Relaxed surfaces of V2RuB2 (Pmmn)

Miller indices refer to the conventional cell with roughly a = 3.0 Å, b = 3.0 Å, c = 11.1 Å. A slab's termination, or an adsorbate's site, needn't be the most stable one. Unless it was free, the lattice is the bulk crystal's, which may come from another functional.

A (001) slab with N added as an adsorbate (B16NRu8V16), relaxed in RPBE with the first 24 atoms held:
41
Lattice="0 6.0782 0 -5.9559 -3.0391 0 0 0 24.1022" pbc="T T F"
Ru -5.211 -0.76 6.123
Ru -2.233 -0.76 6.123
Ru -5.211 2.279 6.123
Ru -2.233 2.279 6.123
V -3.722 0.76 7.532
V -0.744 0.76 7.532
V -3.722 3.799 7.532
V -0.744 3.799 7.532
B -5.211 -0.76 8.317
B -2.233 -0.76 8.317
B -5.211 2.279 8.317
B -2.233 2.279 8.317
B -3.722 -0.76 9.278
B -3.722 2.279 9.278
B -0.744 2.279 9.278
B -0.744 5.318 9.278
V -5.211 -2.279 9.966
V -5.211 0.76 9.966
V -2.233 0.76 9.966
V -2.233 3.799 9.966
V -3.722 -0.76 11.636
V -3.722 2.279 11.636
V -0.744 2.279 11.636
V -0.744 5.318 11.636
B -5.211 -2.279 12.326
B -5.211 0.76 12.326
B -2.233 0.766 12.323
B -2.233 3.793 12.323
B -3.729 0.765 13.299
B -0.738 0.765 13.299
B -3.729 3.794 13.299
B -0.738 3.794 13.299
V -2.233 -0.76 13.98
V -5.224 -0.76 14.056
V -5.199 2.279 14.056
V -2.233 2.279 14.052
Ru -3.656 0.68 15.525
Ru -0.81 0.68 15.525
Ru -3.656 3.878 15.525
Ru -0.81 3.878 15.525
N -2.233 -0.76 16.194
